Relaxed structures: Pm-3m TmAu(110) on P21/c As2Se3(010)

6 cells of TmAu(110) on 2 of As2Se3(010), with [1-1-2] along [100]; the film is strained by +0.5% and −0.6% in the plane and +0.1% along its normal. The learned potential PET-MAD placed the film on the substrate, for up to three pairs of terminations. DFT then relaxed up to 6 Å on each side of the interface, with the rest of the substrate held and the rest of the film rigid, and the same atoms of each slab alone.

The interface (40 As, 30 Au, 60 Se and 30 Tm atoms), relaxed in r2SCAN+rVV10:
160
Lattice="8.6126 0 0 -0.1093 12.1222 0 0 0 50.4" pbc="T T F"
Se 2.314 10.37 7.189
Se 6.62 10.37 7.189
Se 2.379 4.961 7.345
Se 6.686 4.961 7.345
As 3.853 12.05 8.039
As 8.16 12.05 8.039
As 3.94 3.297 8.181
As 8.246 3.297 8.181
Se 0.331 7.639 8.238
Se 4.638 7.639 8.238
Se 2.532 1.573 9.178
Se 6.838 1.573 9.178
As 1.745 9.346 9.272
As 6.052 9.346 9.272
As 1.745 6.024 9.391
As 6.051 6.024 9.391
Se 0.171 11.004 10.096
Se 4.478 11.004 10.096
Se 0.216 4.325 10.273
Se 4.523 4.325 10.273
Se 4.123 7.921 12.173
Se 8.43 7.921 12.173
Se 4.177 1.185 12.458
Se 8.484 1.185 12.458
As 2.615 6.195 13.021
As 6.922 6.195 13.021
As 2.608 2.859 13.239
As 6.914 2.859 13.239
Se 1.806 10.65 13.285
Se 6.112 10.65 13.285
Se 4.013 4.589 14.246
Se 8.32 4.589 14.246
As 0.4 8.92 14.292
As 4.707 8.92 14.292
As 0.517 0.134 14.511
As 4.823 0.134 14.511
Se 1.97 7.246 15.073
Se 6.276 7.246 15.073
Se 2.025 1.86 15.358
Se 6.331 1.86 15.358
Se 2.172 10.262 17.164
Se 6.478 10.262 17.164
Se 2.227 4.877 17.449
Se 6.534 4.877 17.449
As 3.68 11.988 18.012
As 7.987 11.988 18.012
As 3.797 3.203 18.23
As 8.103 3.203 18.23
Se 0.184 7.533 18.276
Se 4.49 7.533 18.276
Se 2.392 1.472 19.237
Se 6.698 1.472 19.237
As 1.589 9.264 19.283
As 5.895 9.264 19.283
As 1.582 5.927 19.502
As 5.888 5.927 19.502
Se 0.02 10.938 20.064
Se 4.326 10.938 20.064
Se 0.074 4.201 20.349
Se 4.38 4.201 20.349
Se 4.123 7.921 22.155
Se 8.43 7.921 22.155
Se 4.177 1.185 22.44
Se 8.484 1.185 22.44
As 2.615 6.195 23.003
As 6.922 6.195 23.003
As 2.608 2.859 23.221
As 6.914 2.859 23.221
Se 1.806 10.65 23.267
Se 6.112 10.65 23.267
Se 4.013 4.589 24.228
Se 8.32 4.589 24.228
As 0.4 8.92 24.274
As 4.707 8.92 24.274
As 0.517 0.134 24.492
As 4.823 0.134 24.492
Se 1.97 7.246 25.055
Se 6.276 7.246 25.055
Se 2.025 1.86 25.34
Se 6.331 1.86 25.34
Se 7.566 10.062 27.515
Se 2.406 10.952 27.486
As 4.286 0.382 27.709
Se 2.471 4.244 27.679
Se 7.52 5.479 27.772
As 0.207 3.615 28.328
As 0.267 11.833 28.273
As 3.926 2.685 28.813
Se 4.666 8.011 29.391
Se 1.109 7.947 29.517
As 6.764 9.115 29.866
As 7.641 6.847 29.992
Se 4.906 11.575 30.166
As 2.448 6.149 30.442
As 3.348 9.805 30.366
Se 2.533 1.727 30.541
Se 0.662 4.493 30.718
Se 0.558 11.225 30.766
Se 6.847 1.625 30.892
Se 5.327 4.881 30.93
Tm 4.505 7.218 32.239
Tm 1.349 8.975 32.21
Tm 7.035 11.203 32.331
Tm 4.535 1.212 32.373
Tm 7.371 5.242 32.598
Tm 1.629 3.055 32.794
Au 7.197 8.222 32.938
Au 4.264 10.125 32.973
Au 1.62 0.023 33.124
Au 1.717 6.185 33.092
Au 4.325 4.107 33.192
Au 7.467 2.262 33.253
Au 0.026 10.163 34.909
Au 5.882 0.118 34.981
Au 2.949 8.18 34.976
Au 5.86 6.186 35.136
Au 3.131 2.062 35.186
Au 0.103 4.136 35.189
Tm 0.095 7.206 35.244
Tm 5.806 9.203 35.231
Tm 2.952 11.159 35.278
Tm 0.17 1.009 35.352
Tm 5.879 3.137 35.364
Tm 2.977 5.179 35.386
Au 1.602 0.088 37.714
Tm 4.463 1.099 37.714
Au 7.325 2.109 37.714
Tm 1.574 3.119 37.714
Au 4.436 4.129 37.714
Tm 7.298 5.139 37.714
Au 1.547 6.149 37.714
Tm 4.409 7.16 37.714
Au 7.27 8.17 37.714
Tm 1.52 9.18 37.714
Au 4.381 10.19 37.714
Tm 7.243 11.2 37.714
Tm 0.148 1.098 40.26
Tm 5.872 3.118 40.26
Tm 2.983 5.139 40.26
Tm 0.094 7.159 40.26
Tm 5.817 9.18 40.26
Tm 2.928 11.2 40.26
Au 5.896 0.09 40.482
Au 3.007 2.111 40.482
Au 0.118 4.131 40.482
Au 5.842 6.151 40.482
Au 2.953 8.172 40.482
Au 0.063 10.192 40.482
Au 1.589 0.091 42.636
Au 7.312 2.111 42.636
Au 4.423 4.131 42.636
Au 1.534 6.152 42.636
Au 7.258 8.172 42.636
Au 4.369 10.193 42.636
Tm 4.453 1.103 42.963
Tm 1.564 3.123 42.963
Tm 7.287 5.143 42.963
Tm 4.398 7.164 42.963
Tm 1.509 9.184 42.963
Tm 7.233 11.204 42.963

The strained slab of Pm-3m TmAu(110) alone (30 Au and 30 Tm atoms), relaxed in r2SCAN+rVV10:
60
Lattice="8.6126 0 0 -0.1093 12.1222 0 0 0 24" pbc="T T F"
Tm 4.446 1.087 6.998
Tm 1.557 3.108 6.998
Tm 7.28 5.128 6.998
Tm 4.391 7.149 6.998
Tm 1.502 9.169 6.997
Tm 7.225 11.19 6.998
Au 1.584 0.077 7.249
Au 7.307 2.098 7.249
Au 4.418 4.118 7.249
Au 1.529 6.138 7.249
Au 7.253 8.159 7.249
Au 4.363 10.179 7.249
Au 5.889 0.077 9.464
Tm 0.14 1.088 9.548
Au 2.999 2.099 9.464
Tm 5.863 3.108 9.548
Au 0.11 4.119 9.464
Tm 2.974 5.129 9.548
Au 5.834 6.139 9.464
Tm 0.085 7.149 9.548
Au 2.944 8.16 9.464
Tm 5.808 9.169 9.548
Au 0.055 10.18 9.464
Tm 2.919 11.19 9.548
Au 1.589 0.076 11.986
Tm 4.45 1.086 11.986
Au 7.312 2.096 11.986
Tm 1.561 3.106 11.986
Au 4.423 4.116 11.986
Tm 7.285 5.127 11.986
Au 1.534 6.137 11.986
Tm 4.396 7.147 11.986
Au 7.257 8.157 11.986
Tm 1.506 9.167 11.986
Au 4.368 10.178 11.986
Tm 7.23 11.188 11.986
Tm 0.135 1.085 14.532
Tm 5.859 3.106 14.532
Tm 2.97 5.126 14.532
Tm 0.08 7.146 14.532
Tm 5.804 9.167 14.532
Tm 2.915 11.187 14.532
Au 5.883 0.077 14.754
Au 2.994 2.098 14.754
Au 0.105 4.118 14.754
Au 5.829 6.139 14.754
Au 2.939 8.159 14.754
Au 0.05 10.179 14.754
Au 1.576 0.078 16.909
Au 7.299 2.098 16.909
Au 4.41 4.119 16.909
Au 1.521 6.139 16.909
Au 7.245 8.159 16.909
Au 4.355 10.18 16.909
Tm 4.44 1.09 17.236
Tm 1.551 3.11 17.236
Tm 7.274 5.13 17.236
Tm 4.385 7.151 17.236
Tm 1.496 9.171 17.236
Tm 7.22 11.192 17.236
